Relaxed structures from a DFT study of the reaction MoO2Cl2 → MoO2Cl* + Cl* (dissociative adsorption) on W(110), with half a layer of O in threefold hollows (2×1)

They can include metastable forms and reference structures, such as a clean host or a free molecule. Learned potentials proposed many of the starting structures, and made any amorphous part.

A slab (Cl2MoO10W64, net moment 1 μB), relaxed in r2SCAN+rVV10 with the first 32 atoms held:
77
Lattice="10.9511 0 0 -3.6504 10.3248 0 0 0 22.5" pbc="T T F"
W 0.913 1.291 6
W 3.65 1.291 6
W 6.388 1.291 6
W 9.126 1.291 6
W 0 3.872 6
W 2.738 3.872 6
W 5.475 3.872 6
W 8.213 3.872 6
W -0.913 6.453 6
W 1.825 6.453 6
W 4.563 6.453 6
W 7.301 6.453 6
W -1.825 9.034 6
W 0.913 9.034 6
W 3.65 9.034 6
W 6.388 9.034 6
W 0 0 8.235
W 2.738 0 8.235
W 5.476 0 8.235
W 8.213 0 8.235
W -0.913 2.581 8.235
W 1.825 2.581 8.235
W 4.563 2.581 8.235
W 7.301 2.581 8.235
W -1.825 5.162 8.235
W 0.913 5.162 8.235
W 3.65 5.162 8.235
W 6.388 5.162 8.235
W -2.738 7.744 8.235
W 0 7.744 8.235
W 2.738 7.744 8.235
W 5.475 7.744 8.235
W 8.203 3.894 10.443
W 0.901 1.292 10.48
W 3.639 1.284 10.463
W 6.386 1.306 10.503
W 9.112 1.301 10.45
W -0.006 3.877 10.493
W 2.726 3.886 10.48
W 5.476 3.905 10.483
W -0.921 6.466 10.496
W 1.808 6.459 10.464
W 4.542 6.469 10.512
W 7.28 6.478 10.457
W -1.836 9.04 10.497
W 6.363 9.041 10.451
W 0.908 9.055 10.488
W 3.628 9.053 10.516
W 10.839 0.091 12.636
W 4.499 2.596 12.631
W 9.963 2.678 12.646
W 1.812 2.569 12.723
W 7.331 2.557 12.683
W 6.382 5.129 12.691
W 0.883 5.162 12.703
W 3.505 5.24 12.733
W 9.01 5.242 12.654
W 0.002 7.721 12.708
W 5.472 7.7 12.72
W 2.64 7.781 12.669
W 8.091 7.825 12.665
W -0.939 10.29 12.7
W 4.58 10.295 12.708
W 5.348 0.128 12.848
O -0.532 6.079 13.848
O -1.43 8.632 13.842
O 1.338 0.876 13.855
O 6.978 0.968 13.909
O 0.414 3.522 13.86
O 5.993 3.499 13.855
O 5.004 6.07 13.88
O 4.037 8.636 13.855
O 3.324 3.448 14.089
Cl 1.048 10.147 15.316
Mo 4.287 2.186 15.433
O 5.41 2.828 16.468
Cl 2.369 1.907 16.631

A slab (Cl2MoO10W64), relaxed in r2SCAN+rVV10 with the first 32 atoms held:
77
Lattice="10.9511 0 0 -3.6504 10.3248 0 0 0 22.5" pbc="T T F"
W 0.913 1.291 6
W 3.65 1.291 6
W 6.388 1.291 6
W 9.126 1.291 6
W 0 3.872 6
W 2.738 3.872 6
W 5.476 3.872 6
W 8.213 3.872 6
W -0.913 6.453 6
W 1.825 6.453 6
W 4.563 6.453 6
W 7.301 6.453 6
W -1.825 9.034 6
W 0.913 9.034 6
W 3.65 9.034 6
W 6.388 9.034 6
W 0 0 8.235
W 2.738 0 8.235
W 5.476 0 8.235
W 8.213 0 8.235
W -0.913 2.581 8.235
W 1.825 2.581 8.235
W 4.563 2.581 8.235
W 7.301 2.581 8.235
W -1.825 5.162 8.235
W 0.913 5.162 8.235
W 3.65 5.162 8.235
W 6.388 5.162 8.235
W -2.738 7.744 8.235
W 0 7.744 8.235
W 2.738 7.744 8.235
W 5.476 7.744 8.235
W 1.802 6.451 10.449
W 0.899 1.303 10.499
W 3.633 1.302 10.462
W 6.376 1.308 10.5
W 9.108 1.312 10.461
W -0.012 3.88 10.501
W 2.725 3.883 10.468
W 5.465 3.882 10.508
W 8.193 3.885 10.458
W -0.925 6.459 10.488
W 4.554 6.464 10.5
W 7.286 6.465 10.458
W -1.836 9.043 10.494
W 0.9 9.048 10.481
W 6.37 9.046 10.455
W 3.646 9.058 10.498
W 2.658 7.755 12.641
W 2.695 0.011 12.697
W 5.316 0.1 12.711
W 10.835 0.081 12.67
W 7.305 2.536 12.72
W 1.837 2.574 12.721
W 4.468 2.63 12.674
W 9.928 2.678 12.672
W 0.917 5.142 12.71
W 6.414 5.134 12.717
W 3.561 5.276 12.686
W 9.033 5.259 12.652
W -0.012 7.73 12.726
W 5.502 7.716 12.71
W 8.125 7.847 12.656
W 4.559 10.294 12.699
O 5.882 3.488 13.847
O 1.289 0.933 13.856
O 6.847 0.911 13.882
O 0.409 3.495 13.851
O -0.464 6.058 13.872
O 5.025 6.065 13.872
O 4.125 8.644 13.931
O -1.403 8.69 13.857
O 1.515 8.732 14.026
Mo 2.865 8.077 15.5
O 2.659 6.49 15.932
Cl 4.687 8.73 16.73
Cl 1.44 9.248 16.842

A slab (Cl2MoO10W64), relaxed in r2SCAN+rVV10 with the first 32 atoms held:
77
Lattice="10.9511 0 0 -3.6504 10.3248 0 0 0 22.5" pbc="T T F"
W 0.913 1.291 6
W 3.65 1.291 6
W 6.388 1.291 6
W 9.126 1.291 6
W 0 3.872 6
W 2.738 3.872 6
W 5.475 3.872 6
W 8.213 3.872 6
W -0.913 6.453 6
W 1.825 6.453 6
W 4.563 6.453 6
W 7.301 6.453 6
W -1.825 9.034 6
W 0.913 9.034 6
W 3.65 9.034 6
W 6.388 9.034 6
W 0 0 8.235
W 2.738 0 8.235
W 5.476 0 8.235
W 8.213 0 8.235
W -0.913 2.581 8.235
W 1.825 2.581 8.235
W 4.563 2.581 8.235
W 7.301 2.581 8.235
W -1.825 5.162 8.235
W 0.913 5.162 8.235
W 3.65 5.162 8.235
W 6.388 5.162 8.235
W -2.738 7.744 8.235
W 0 7.744 8.235
W 2.738 7.744 8.235
W 5.475 7.744 8.235
W 7.297 6.478 10.448
W 0.883 1.28 10.479
W 3.637 1.309 10.476
W 6.368 1.31 10.506
W 9.109 1.304 10.492
W -0.011 3.867 10.48
W 2.733 3.873 10.472
W 5.479 3.887 10.506
W 8.207 3.881 10.455
W -0.917 6.455 10.483
W 1.817 6.465 10.474
W 4.565 6.484 10.482
W -1.845 9.044 10.494
W 0.9 9.039 10.455
W 3.628 9.042 10.493
W 6.359 9.051 10.469
W 1.765 2.504 12.645
W 3.639 5.231 12.639
W 9.082 5.242 12.644
W 10.85 0.027 12.693
W 5.368 0.064 12.656
W 7.283 2.59 12.693
W 9.915 2.736 12.716
W 6.432 5.167 12.688
W -0.037 7.744 12.675
W 5.461 7.73 12.699
W 2.593 7.821 12.743
W 8.096 7.846 12.669
W -0.904 10.305 12.691
W 4.506 10.285 12.74
W 0.944 5.148 12.752
W 4.429 2.678 12.907
O -1.42 8.649 13.848
O 1.404 0.877 13.85
O 6.73 0.928 13.854
O 6.046 3.579 13.905
O -0.467 6.114 13.852
O 5.073 6.092 13.855
O 4.082 8.64 13.904
O 0.531 3.472 14.013
O 2.371 6.097 14.029
Cl 9.623 0.918 14.642
Mo 2.465 4.014 14.725
O 3.814 2.824 14.872
Cl 1.607 4.617 16.764

A slab (Cl2MoO10W64), relaxed in r2SCAN+rVV10 with the first 32 atoms held:
77
Lattice="10.9511 0 0 -3.6504 10.3248 0 0 0 22.5" pbc="T T F"
W 0.913 1.291 6
W 3.65 1.291 6
W 6.388 1.291 6
W 9.126 1.291 6
W 0 3.872 6
W 2.738 3.872 6
W 5.475 3.872 6
W 8.213 3.872 6
W -0.913 6.453 6
W 1.825 6.453 6
W 4.563 6.453 6
W 7.301 6.453 6
W -1.825 9.034 6
W 0.913 9.034 6
W 3.65 9.034 6
W 6.388 9.034 6
W 0 0 8.235
W 2.738 0 8.235
W 5.476 0 8.235
W 8.213 0 8.235
W -0.913 2.581 8.235
W 1.825 2.581 8.235
W 4.563 2.581 8.235
W 7.301 2.581 8.235
W -1.825 5.162 8.235
W 0.913 5.162 8.235
W 3.65 5.162 8.235
W 6.388 5.162 8.235
W -2.738 7.744 8.235
W 0 7.744 8.235
W 2.738 7.744 8.235
W 5.475 7.744 8.235
W 7.285 6.462 10.439
W 6.365 9.036 10.439
W 0.902 1.289 10.5
W 3.631 1.282 10.478
W 6.374 1.309 10.492
W 9.108 1.304 10.462
W -0.002 3.875 10.515
W 2.73 3.875 10.464
W 5.491 3.9 10.461
W 8.215 3.888 10.476
W -0.917 6.462 10.5
W 1.805 6.469 10.457
W 4.547 6.466 10.497
W -1.836 9.03 10.491
W 0.887 9.051 10.471
W 3.632 9.05 10.503
W 10.836 0.08 12.627
W 4.496 2.66 12.648
W 3.55 5.282 12.641
W 8.103 7.782 12.631
W 5.397 0.095 12.736
W 1.87 2.564 12.748
W 7.296 2.583 12.713
W 10.007 2.618 12.714
W 0.938 5.137 12.71
W 6.357 5.148 12.68
W 9.003 5.259 12.69
W 0.016 7.707 12.717
W 5.488 7.73 12.705
W 2.645 7.854 12.677
W 4.571 10.312 12.714
W -0.912 10.252 12.832
O 1.224 0.891 13.844
O 4.967 6.093 13.841
O 6.917 0.931 13.93
O 0.517 3.519 13.873
O 5.938 3.54 13.878
O -0.442 6.08 13.856
O -1.488 8.51 13.858
O 4.077 8.656 13.862
O 3.333 2.817 14.351
Cl 8.762 3.463 14.66
Mo 4.424 1.297 14.965
O 3.202 0.112 15.081
Cl 5.708 1.535 16.82

A slab (Cl2MoO10W64), relaxed in r2SCAN+rVV10 with the first 32 atoms held:
77
Lattice="10.9511 0 0 -3.6504 10.3248 0 0 0 22.5" pbc="T T F"
W 0.913 1.291 6
W 3.65 1.291 6
W 6.388 1.291 6
W 9.126 1.291 6
W 0 3.872 6
W 2.738 3.872 6
W 5.475 3.872 6
W 8.213 3.872 6
W -0.913 6.453 6
W 1.825 6.453 6
W 4.563 6.453 6
W 7.301 6.453 6
W -1.825 9.034 6
W 0.913 9.034 6
W 3.65 9.034 6
W 6.388 9.034 6
W 0 0 8.235
W 2.738 0 8.235
W 5.476 0 8.235
W 8.213 0 8.235
W -0.913 2.581 8.235
W 1.825 2.581 8.235
W 4.563 2.581 8.235
W 7.301 2.581 8.235
W -1.825 5.162 8.235
W 0.913 5.162 8.235
W 3.65 5.162 8.235
W 6.388 5.162 8.235
W -2.738 7.744 8.235
W 0 7.744 8.235
W 2.738 7.744 8.235
W 5.475 7.744 8.235
W 0.898 9.036 10.443
W 0.878 1.275 10.464
W 3.631 1.302 10.466
W 6.366 1.31 10.499
W 9.108 1.307 10.481
W -0.002 3.877 10.499
W 2.749 3.886 10.486
W 5.452 3.899 10.533
W 8.2 3.881 10.455
W -0.913 6.459 10.487
W 1.83 6.454 10.458
W 4.566 6.471 10.494
W 7.294 6.477 10.45
W -1.84 9.04 10.494
W 3.636 9.039 10.481
W 6.363 9.053 10.453
W 5.379 0.08 12.645
W 1.782 2.522 12.636
W 9.04 5.223 12.649
W 2.664 7.837 12.64
W 10.879 0.035 12.678
W 7.267 2.588 12.695
W 9.884 2.683 12.721
W 0.892 5.142 12.675
W 6.42 5.168 12.689
W 0.034 7.697 12.701
W 5.49 7.74 12.686
W 8.129 7.845 12.656
W -0.89 10.284 12.682
W 4.54 10.32 12.729
W 4.429 2.58 12.848
W 3.525 5.253 12.854
O -1.373 8.623 13.838
O 1.423 0.844 13.852
O 6.754 0.929 13.855
O 0.5 3.508 13.948
O 5.989 3.581 13.872
O -0.489 6.065 13.851
O 5.149 6.168 13.872
O 4.078 8.631 13.862
Cl 9.653 0.918 14.654
O 3.07 5.203 14.847
O 3.93 2.497 14.911
Mo 2.464 3.489 14.945
Cl 1.275 3.101 16.853

A slab (Cl2MoO10W64), relaxed in r2SCAN+rVV10 with the first 32 atoms held:
77
Lattice="10.9511 0 0 -3.6504 10.3248 0 0 0 22.5" pbc="T T F"
W 0.913 1.291 6
W 3.65 1.291 6
W 6.388 1.291 6
W 9.126 1.291 6
W 0 3.872 6
W 2.738 3.872 6
W 5.476 3.872 6
W 8.213 3.872 6
W -0.913 6.453 6
W 1.825 6.453 6
W 4.563 6.453 6
W 7.301 6.453 6
W -1.825 9.034 6
W 0.913 9.034 6
W 3.65 9.034 6
W 6.388 9.034 6
W 0 0 8.235
W 2.738 0 8.235
W 5.476 0 8.235
W 8.213 0 8.235
W -0.913 2.581 8.235
W 1.825 2.581 8.235
W 4.563 2.581 8.235
W 7.301 2.581 8.235
W -1.825 5.162 8.235
W 0.913 5.162 8.235
W 3.65 5.162 8.235
W 6.388 5.162 8.235
W -2.738 7.744 8.235
W 0 7.744 8.235
W 2.738 7.744 8.235
W 5.476 7.744 8.235
W 0.897 1.297 10.484
W 3.644 1.3 10.467
W 6.39 1.316 10.47
W 9.118 1.316 10.459
W -0.016 3.878 10.507
W 2.722 3.882 10.453
W 5.459 3.887 10.508
W 8.194 3.89 10.49
W -0.933 6.442 10.463
W 1.811 6.476 10.481
W 4.539 6.476 10.514
W 7.281 6.463 10.467
W -1.836 9.025 10.476
W 0.906 9.037 10.466
W 6.378 9.044 10.452
W 3.653 9.051 10.506
W 5.468 0.083 12.633
W 10.905 0.098 12.642
W -0.063 7.654 12.645
W 1.802 2.574 12.664
W 7.262 2.564 12.722
W 9.952 2.621 12.712
W 4.413 2.653 12.73
W 0.91 5.136 12.698
W 3.534 5.221 12.656
W 6.343 5.151 12.714
W 8.975 5.266 12.703
W 5.497 7.733 12.711
W 8.117 7.848 12.672
W -0.882 10.287 12.74
W 4.595 10.32 12.688
W 2.607 7.852 12.898
O 1.378 0.935 13.848
O 0.486 3.494 13.85
O 6.896 0.901 13.882
O 5.855 3.525 13.873
O -0.468 6.053 13.865
O 4.934 6.081 13.855
O 4.238 8.728 13.902
O 4.198 0.907 14.037
O -1.324 8.6 14.003
Cl 8.717 3.498 14.657
Mo 0.618 9.162 14.719
O 1.986 7.994 14.865
Cl -0.269 9.748 16.752
